Relaxed point defects in CuGaS2 (I-42d)

Each is one defect in a periodic cell, named by the atoms that it adds and removes. Nearby atoms may have rearranged, and its site needn't be the most stable one. Unless it was free, the lattice is the bulk crystal's, which may come from another functional.

Cu in place of one S atom (Cu13Ga12S23, charge -4, atomic moments summing to 0.6 μB), relaxed in r2SCAN:
48
Lattice="2.6593 -7.9779 -5.2556 2.6593 7.9779 -5.2556 7.9779 -2.6593 5.2556" pbc="T T T"
Cu 5.421 -2.583 -7.9
Ga 7.209 0.812 -7.316
S 4.033 -3.936 -6.692
S 6.614 -1.365 -6.383
S 3.952 1.254 -6.437
Cu 13.088 -2.669 -5.228
Ga 5.128 -5.489 -5.15
Cu 8.002 -2.669 -5.142
Ga 5.237 -0.094 -5.132
Cu 4.773 -7.822 -4.361
S 4.061 4.059 -3.994
S 6.656 -4 -3.893
S 11.892 -4.003 -3.893
S 9.387 -1.352 -3.887
S 6.652 1.321 -3.937
Cu 3.264 -6.153 -3.779
S 3.912 -1.397 -3.846
Ga 5.36 2.724 -2.67
Cu 7.78 5.464 -2.656
Cu 7.957 -5.327 -2.562
Ga 5.348 -2.695 -2.588
Cu 2.653 0.078 -2.596
Cu 8.106 0.094 -2.623
Ga 10.623 -2.687 -2.502
S 9.314 -9.361 -1.443
S 3.925 -3.962 -1.391
S 6.698 -1.266 -1.394
S 4.062 1.438 -1.407
S 9.388 1.466 -1.351
S 6.65 4.036 -1.295
S 6.822 -6.725 -1.168
S 9.278 -4.024 -1.196
S 1.383 -1.117 -1.114
Cu 5.25 -5.384 -0.141
Cu 5.329 0.025 -0.094
Cu 10.611 -5.473 0.041
Ga 7.845 -2.656 0.024
Ga 2.783 -2.561 -0.036
Cu 10.612 0.067 -0.013
Ga 7.996 2.629 -0.04
Ga 8.178 -8.046 0.061
S 6.32 -3.801 1.176
S 9.78 -7.194 1.34
S 9.264 -1.314 1.282
S 3.905 -1.13 1.264
S 6.621 1.347 1.297
Ga 8.298 -5.119 2.243
Ga 7.985 0.049 2.617

Cu in place of one Ga atom (Cu13Ga11S24, charge -2), relaxed in r2SCAN:
48
Lattice="2.6593 -7.9779 -5.2556 2.6593 7.9779 -5.2556 7.9779 -2.6593 5.2556" pbc="T T T"
Cu 5.308 0.003 -10.487
Cu 5.353 -2.662 -7.88
Cu 5.29 2.648 -7.878
Ga 7.935 -0.071 -7.846
S 3.988 -3.988 -6.573
S 6.628 -1.322 -6.574
S 4.002 1.324 -6.565
Ga 5.331 -5.322 -5.261
Cu 7.944 -2.641 -5.29
Cu 2.681 2.632 -5.278
Ga 5.32 5.279 -5.252
Cu 2.677 -2.645 -5.231
Cu 5.314 -0.002 -5.249
Ga 10.598 0.002 -5.247
Cu 7.966 2.637 -5.215
S 9.287 -1.342 -3.953
S 4.004 -6.646 -3.942
S 6.634 -3.981 -3.943
S 11.953 -3.987 -3.923
S 3.988 -1.321 -3.945
S 6.65 1.304 -3.944
S 4.003 3.959 -3.935
Ga 5.245 -2.625 -2.666
Ga 5.399 2.611 -2.668
Cu 7.972 -5.31 -2.632
Ga 10.671 -2.586 -2.585
Cu 2.661 -0.035 -2.624
Cu 7.978 0.017 -2.632
Ga 10.639 2.648 -2.62
S 9.3 -9.298 -1.31
S 6.643 -6.654 -1.33
S 3.993 -4.009 -1.311
S 9.313 -3.985 -1.324
S 1.319 -1.342 -1.29
S 6.651 -1.345 -1.322
S 3.991 1.339 -1.328
S 9.312 1.335 -1.297
S 6.65 3.999 -1.303
Ga 7.988 -2.66 -0.016
Cu 5.326 0.004 -0.017
Ga 7.988 2.685 -0.008
S 9.289 -6.647 1.299
S 6.666 -3.989 1.312
S 3.992 -1.335 1.289
S 9.307 -1.331 1.319
S 6.658 1.333 1.306
Cu 5.318 -2.661 2.622
Ga 7.985 0 2.629

Cu in place of one Ga atom (Cu13Ga11S24, charge -1, atomic moments summing to 0.9 μB), relaxed in r2SCAN:
48
Lattice="2.6593 -7.9779 -5.2556 2.6593 7.9779 -5.2556 7.9779 -2.6593 5.2556" pbc="T T T"
Cu 5.316 0.005 -10.496
Cu 5.353 -2.664 -7.891
Ga 7.947 -0.047 -7.861
Cu 5.281 2.646 -7.885
S 3.988 -3.982 -6.571
S 6.614 -1.313 -6.588
S 4.021 1.313 -6.57
Ga 5.331 -5.318 -5.263
Cu 7.929 -2.63 -5.297
Ga 10.608 -0.001 -5.253
Cu 2.691 2.625 -5.29
Ga 5.32 5.287 -5.253
Cu 2.676 -2.646 -5.231
Cu 5.319 -0.007 -5.245
Cu 7.962 2.636 -5.222
S 4.001 -6.64 -3.944
S 6.63 -3.973 -3.938
S 11.964 -3.988 -3.933
S 3.986 -1.326 -3.94
S 9.289 -1.339 -3.947
S 6.649 1.317 -3.94
S 4.003 3.956 -3.934
Cu 7.969 -5.307 -2.635
Ga 5.25 -2.627 -2.643
Ga 10.669 -2.612 -2.596
Cu 2.665 -0.033 -2.625
Cu 7.97 0.018 -2.634
Ga 5.388 2.617 -2.644
Ga 10.643 2.653 -2.621
S 9.304 -9.302 -1.313
S 6.643 -6.649 -1.325
S 3.989 -4.014 -1.305
S 9.315 -3.989 -1.325
S 1.323 -1.339 -1.293
S 6.651 -1.34 -1.315
S 3.993 1.333 -1.323
S 9.313 1.326 -1.302
S 6.648 4.011 -1.297
Ga 7.985 -2.668 -0.012
Cu 5.323 -0.002 -0.01
Ga 7.982 2.677 0.004
S 9.294 -6.649 1.301
S 6.66 -3.993 1.315
S 3.988 -1.336 1.299
S 9.311 -1.337 1.315
S 6.654 1.331 1.311
Cu 5.319 -2.664 2.62
Ga 7.987 0.001 2.631

Ga in place of one S atom (Cu12Ga13S23, charge +1), relaxed in r2SCAN:
48
Lattice="2.6593 -7.9779 -5.2556 2.6593 7.9779 -5.2556 7.9779 -2.6593 5.2556" pbc="T T T"
Cu 5.452 -2.592 -7.971
Ga 7.859 -0.113 -7.779
Cu 5.091 2.798 -7.704
S 4.009 -3.848 -6.742
S 4.059 1.215 -6.561
S 6.697 -1.506 -6.418
Ga 5.187 -5.235 -5.38
Cu 2.708 -2.655 -5.308
Ga 10.627 0.001 -5.251
Cu 2.753 2.622 -5.298
Cu 8.086 -2.802 -5.168
Ga 5.402 -0.094 -5.196
Ga 3.829 -6.681 -3.968
S 12.003 -4 -3.972
S 4.05 3.971 -3.974
S 6.628 -4.067 -3.95
S 3.995 -1.359 -3.924
S 9.351 -1.36 -3.929
S 6.693 1.309 -3.935
Ga 5.365 -2.689 -2.655
Cu 7.985 -5.361 -2.642
Ga 10.649 -2.706 -2.637
Cu 2.719 0.036 -2.644
Cu 8.017 -0.022 -2.628
Ga 5.352 2.635 -2.627
S 9.354 -9.212 -1.367
S 6.662 -6.703 -1.33
S 4.029 -4.03 -1.328
S 9.302 -4.01 -1.345
S 1.403 -1.311 -1.317
S 6.656 -1.331 -1.327
S 9.386 1.299 -1.343
S 3.997 1.365 -1.314
S 6.721 3.969 -1.34
Cu 10.405 5.167 -0.262
Cu 5.368 -5.362 -0.013
Ga 2.734 -2.665 0.024
Ga 8.002 -2.65 -0.031
Cu 5.306 -0.029 -0.029
Ga 8.017 2.606 -0.05
S 9.359 -6.631 1.264
S 6.687 -3.997 1.293
S 9.36 -1.33 1.27
S 6.659 1.323 1.252
S 4.012 -1.323 1.35
Ga 8.052 0.065 2.535
Ga 8.019 -5.3 2.62
Cu 5.394 -2.648 2.632

Ga in place of one S atom (Cu12Ga13S23, charge +3), relaxed in r2SCAN:
48
Lattice="2.6593 -7.9779 -5.2556 2.6593 7.9779 -5.2556 7.9779 -2.6593 5.2556" pbc="T T T"
Cu 5.383 -2.675 -7.913
Ga 8.01 -0.13 -7.781
Cu 5.106 2.811 -7.706
S 3.984 -3.918 -6.647
S 4.046 1.247 -6.578
S 6.68 -1.451 -6.504
Ga 5.35 -5.232 -5.396
Cu 2.734 2.627 -5.305
Cu 8.047 -2.747 -5.225
Ga 5.382 -0.06 -5.206
Ga 5.364 5.294 -5.228
S 6.655 -4.021 -3.951
S 6.706 1.31 -3.954
S 4.036 3.952 -3.955
Ga 3.726 -6.661 -3.937
S 12.002 -4.032 -3.925
S 3.991 -1.344 -3.945
S 9.344 -1.349 -3.947
Cu 7.981 -5.346 -2.668
Ga 10.634 -2.701 -2.631
Ga 5.343 -2.649 -2.645
Cu 2.699 0.018 -2.647
Cu 8.017 -0.017 -2.642
Ga 5.383 2.633 -2.641
S 9.357 -9.256 -1.338
S 6.675 -6.673 -1.335
S 4.031 -4.022 -1.326
S 9.301 -4.013 -1.344
S 1.403 -1.309 -1.306
S 6.667 -1.319 -1.336
S 4.014 1.329 -1.331
S 9.373 1.301 -1.345
S 6.711 3.98 -1.336
Cu 10.415 5.128 -0.213
Cu 10.652 -5.298 -0.056
Ga 7.99 -7.98 0.01
Cu 5.368 -5.352 -0.025
Ga 7.999 -2.648 -0.032
Cu 5.317 -0.026 -0.034
Ga 8.012 2.6 -0.049
S 9.356 -6.619 1.273
S 6.679 -3.994 1.284
S 4.036 -1.335 1.324
S 9.365 -1.338 1.268
S 6.667 1.32 1.273
Ga 8.04 0.015 2.539
Ga 8.002 -5.289 2.632
Cu 5.394 -2.657 2.619

Ga in place of one S atom (Cu12Ga13S23, charge -1), loosely relaxed in r2SCAN:
48
Lattice="2.6593 -7.9779 -5.2556 2.6593 7.9779 -5.2556 7.9779 -2.6593 5.2556" pbc="T T T"
Cu 5.412 -2.604 -7.916
Cu 5 2.803 -7.654
S 4.035 -3.904 -6.665
S 6.725 -1.412 -6.492
S 3.976 1.231 -6.474
Cu 2.735 -2.657 -5.285
Cu 2.678 2.667 -5.25
Ga 5.233 -5.379 -5.178
Cu 8.08 -2.688 -5.205
Ga 5.402 -0.1 -5.228
Ga 3.587 -6.656 -3.954
S 11.931 -4.054 -3.97
S 6.684 1.318 -3.955
S 4.029 3.993 -3.975
S 6.718 -3.984 -3.944
S 4.022 -1.354 -3.897
S 9.391 -1.331 -3.921
Ga 5.222 -7.83 -2.635
Cu 7.988 -5.332 -2.61
Ga 5.39 -2.709 -2.649
Ga 10.67 -2.7 -2.629
Cu 2.694 0.021 -2.622
Cu 8.01 -0.012 -2.638
Ga 5.338 2.644 -2.646
S 9.256 -9.254 -1.437
S 6.72 -6.655 -1.255
S 4.005 -4.033 -1.344
S 9.327 -3.996 -1.308
S 1.33 -1.275 -1.29
S 6.669 -1.33 -1.324
S 9.338 1.334 -1.332
S 4.022 1.366 -1.347
S 6.684 3.982 -1.345
Cu 10.368 5.225 -0.178
Ga 8.035 -7.965 0.01
Cu 5.356 -5.327 -0.005
Ga 2.701 -2.644 -0.007
Ga 8.004 -2.644 -0.017
Cu 5.299 -0.021 -0.047
Ga 7.94 2.611 -0.022
S 9.325 -6.566 1.319
S 6.658 -3.962 1.295
S 3.966 -1.307 1.287
S 9.318 -1.319 1.311
S 6.622 1.303 1.284
Ga 7.975 -5.255 2.635
Cu 5.271 -2.649 2.554
Ga 8.022 0.071 2.618

Ga in place of one S atom (Cu12Ga13S23, charge -3), relaxed in r2SCAN:
48
Lattice="2.6593 -7.9779 -5.2556 2.6593 7.9779 -5.2556 7.9779 -2.6593 5.2556" pbc="T T T"
Cu 5.392 -2.617 -7.911
Cu 5.196 2.76 -7.709
S 4.025 -3.944 -6.675
S 6.731 -1.396 -6.53
S 3.956 1.285 -6.457
Cu 2.715 -2.705 -5.283
Ga 5.402 -0.083 -5.29
Cu 8.057 -2.683 -5.217
Cu 2.668 2.718 -5.224
Ga 5.157 -5.501 -5.118
S 6.729 -4.009 -3.961
S 11.957 -4.042 -4.008
S 6.719 1.305 -3.994
S 4.061 4.015 -3.977
Ga 3.536 -6.659 -3.914
S 4.045 -1.372 -3.947
S 9.42 -1.351 -3.942
Ga 5.226 -7.813 -2.801
Ga 5.379 -2.754 -2.673
Cu 2.73 0.006 -2.655
Cu 8.043 -0.025 -2.662
Ga 5.361 2.624 -2.678
Cu 7.983 -5.349 -2.601
Ga 10.721 -2.688 -2.631
S 9.321 -9.349 -1.401
S 6.686 -1.35 -1.362
S 1.368 -1.334 -1.372
S 4.054 1.356 -1.387
S 6.736 -6.719 -1.275
S 4.014 -3.994 -1.302
S 9.347 -4.003 -1.324
S 9.322 1.341 -1.327
S 6.687 3.962 -1.348
Cu 10.585 5.169 -0.151
Cu 5.297 -0.042 -0.08
Ga 8.102 -7.983 -0.012
Cu 5.399 -5.355 -0.05
Ga 8.011 -2.654 -0.035
Ga 2.755 -2.59 -0.007
Ga 7.93 2.601 0.018
S 9.329 -6.605 1.347
S 6.667 -3.976 1.258
S 4.06 -1.344 1.324
S 9.311 -1.33 1.306
S 6.606 1.257 1.298
Ga 7.999 -5.292 2.594
Cu 5.338 -2.7 2.599
Ga 8 0.019 2.643

Ga in place of one S atom (Cu12Ga13S23, charge +2, atomic moments summing to 0.8 μB), relaxed in r2SCAN:
48
Lattice="2.6593 -7.9779 -5.2556 2.6593 7.9779 -5.2556 7.9779 -2.6593 5.2556" pbc="T T T"
Cu 5.416 -2.637 -7.941
Ga 7.926 -0.126 -7.774
Cu 5.101 2.804 -7.708
S 3.993 -3.879 -6.7
S 4.055 1.233 -6.569
S 6.685 -1.49 -6.449
Ga 5.245 -5.246 -5.381
Cu 2.744 2.626 -5.301
Cu 8.066 -2.78 -5.192
Ga 5.389 -0.079 -5.197
S 6.636 -4.048 -3.957
S 4.048 3.966 -3.97
Ga 3.803 -6.673 -3.938
S 12.002 -4.015 -3.944
S 3.992 -1.355 -3.933
S 9.352 -1.35 -3.941
S 6.698 1.31 -3.945
Cu 7.978 -5.352 -2.661
Ga 5.356 -2.673 -2.65
Ga 10.642 -2.7 -2.631
Cu 2.712 0.03 -2.647
Cu 8.016 -0.02 -2.636
Ga 5.367 2.637 -2.635
S 9.362 -9.238 -1.353
S 6.668 -6.689 -1.335
S 4.032 -4.028 -1.326
S 9.297 -4.009 -1.347
S 1.403 -1.305 -1.313
S 6.659 -1.325 -1.332
S 9.382 1.3 -1.346
S 4.003 1.354 -1.321
S 6.72 3.974 -1.338
Cu 10.417 5.149 -0.227
Cu 10.664 -5.303 -0.059
Ga 7.984 -7.977 0
Cu 5.37 -5.36 -0.019
Ga 2.724 -2.668 0.02
Ga 7.998 -2.647 -0.031
Cu 5.306 -0.025 -0.034
Ga 8.018 2.602 -0.05
S 9.358 -6.625 1.266
S 6.684 -3.995 1.289
S 4.023 -1.327 1.34
S 9.363 -1.335 1.268
S 6.662 1.322 1.259
Ga 8.047 0.04 2.535
Ga 8.013 -5.294 2.625
Cu 5.395 -2.651 2.622

Ga in place of one S atom (Cu12Ga13S23, charge -2, atomic moments summing to 0.6 μB), relaxed in r2SCAN:
48
Lattice="2.6593 -7.9779 -5.2556 2.6593 7.9779 -5.2556 7.9779 -2.6593 5.2556" pbc="T T T"
Cu 5.393 -2.606 -7.913
Cu 5.101 2.776 -7.694
S 4.021 -3.914 -6.664
S 6.715 -1.4 -6.506
S 3.958 1.274 -6.455
Cu 2.717 -2.671 -5.274
Ga 5.384 -0.089 -5.256
Ga 5.201 -5.43 -5.154
Cu 8.062 -2.68 -5.207
Cu 2.663 2.7 -5.225
S 11.933 -4.039 -3.984
S 6.688 1.315 -3.974
S 4.041 4.011 -3.971
Ga 3.575 -6.64 -3.935
S 6.714 -3.987 -3.946
S 4.022 -1.355 -3.91
S 9.396 -1.338 -3.921
Ga 5.211 -7.816 -2.701
Ga 5.378 -2.721 -2.652
Ga 5.346 2.641 -2.659
Cu 7.977 -5.334 -2.599
Ga 10.695 -2.684 -2.619
Cu 2.695 0.021 -2.628
Cu 8.013 -0.014 -2.645
S 9.263 -9.29 -1.414
S 4.033 1.369 -1.366
S 6.717 -6.673 -1.254
S 4.001 -3.995 -1.313
S 9.329 -3.991 -1.31
S 1.329 -1.297 -1.327
S 6.669 -1.332 -1.331
S 9.318 1.339 -1.324
S 6.677 3.982 -1.342
Cu 10.458 5.224 -0.154
Cu 5.29 -0.021 -0.054
Ga 8.051 -7.966 0.012
Cu 5.365 -5.327 -0.016
Ga 2.711 -2.609 -0.011
Ga 8 -2.643 -0.018
Ga 7.931 2.618 -0.004
S 9.311 -6.573 1.341
S 6.655 -3.96 1.289
S 3.993 -1.32 1.299
S 9.299 -1.314 1.321
S 6.611 1.296 1.292
Ga 7.974 -5.269 2.624
Cu 5.283 -2.662 2.572
Ga 7.994 0.054 2.645

Ga in place of one Cu atom (Cu11Ga13S24, charge +2), loosely relaxed in r2SCAN:
48
Lattice="2.6593 -7.9779 -5.2556 2.6593 7.9779 -5.2556 7.9779 -2.6593 5.2556" pbc="T T T"
Cu 5.334 -2.655 -7.888
Ga 8.006 -0.069 -7.825
S 3.982 -3.961 -6.577
S 6.63 -1.344 -6.553
S 4.004 1.345 -6.571
Ga 5.358 -5.27 -5.321
Cu 2.671 2.654 -5.256
Cu 7.957 -2.684 -5.242
Ga 5.304 0.002 -5.235
Ga 10.584 0.037 -5.203
Ga 5.361 5.265 -5.203
S 6.652 1.332 -3.951
S 3.985 -6.651 -3.942
S 6.632 -4.003 -3.93
S 11.961 -3.979 -3.947
S 3.972 -1.331 -3.935
S 9.287 -1.343 -3.948
S 3.978 3.983 -3.938
Ga 10.569 2.633 -2.671
Cu 2.639 -5.305 -2.639
Cu 7.979 -5.319 -2.635
Ga 5.318 -2.643 -2.629
Ga 10.595 -2.598 -2.568
Cu 2.661 0.012 -2.626
Cu 7.965 -0.004 -2.636
Ga 5.327 2.647 -2.639
Cu 7.973 5.298 -2.629
S 9.311 -9.309 -1.32
S 6.651 -6.644 -1.327
S 3.978 -3.988 -1.334
S 9.305 -4 -1.329
S 1.33 -1.323 -1.317
S 6.645 -1.32 -1.317
S 3.992 1.326 -1.317
S 9.311 1.305 -1.322
S 6.639 3.994 -1.314
Ga 7.94 2.614 -0.069
Cu 5.309 -5.317 -0.01
Cu 10.633 -5.302 0
Ga 7.976 -2.656 -0.028
Ga 0.002 -0.001 0.001
Cu 5.328 0.006 0
S 9.304 -6.63 1.308
S 6.636 -3.98 1.293
S 4.005 -1.325 1.316
S 9.322 -1.342 1.296
S 6.655 1.329 1.317
Ga 8.051 0.031 2.568
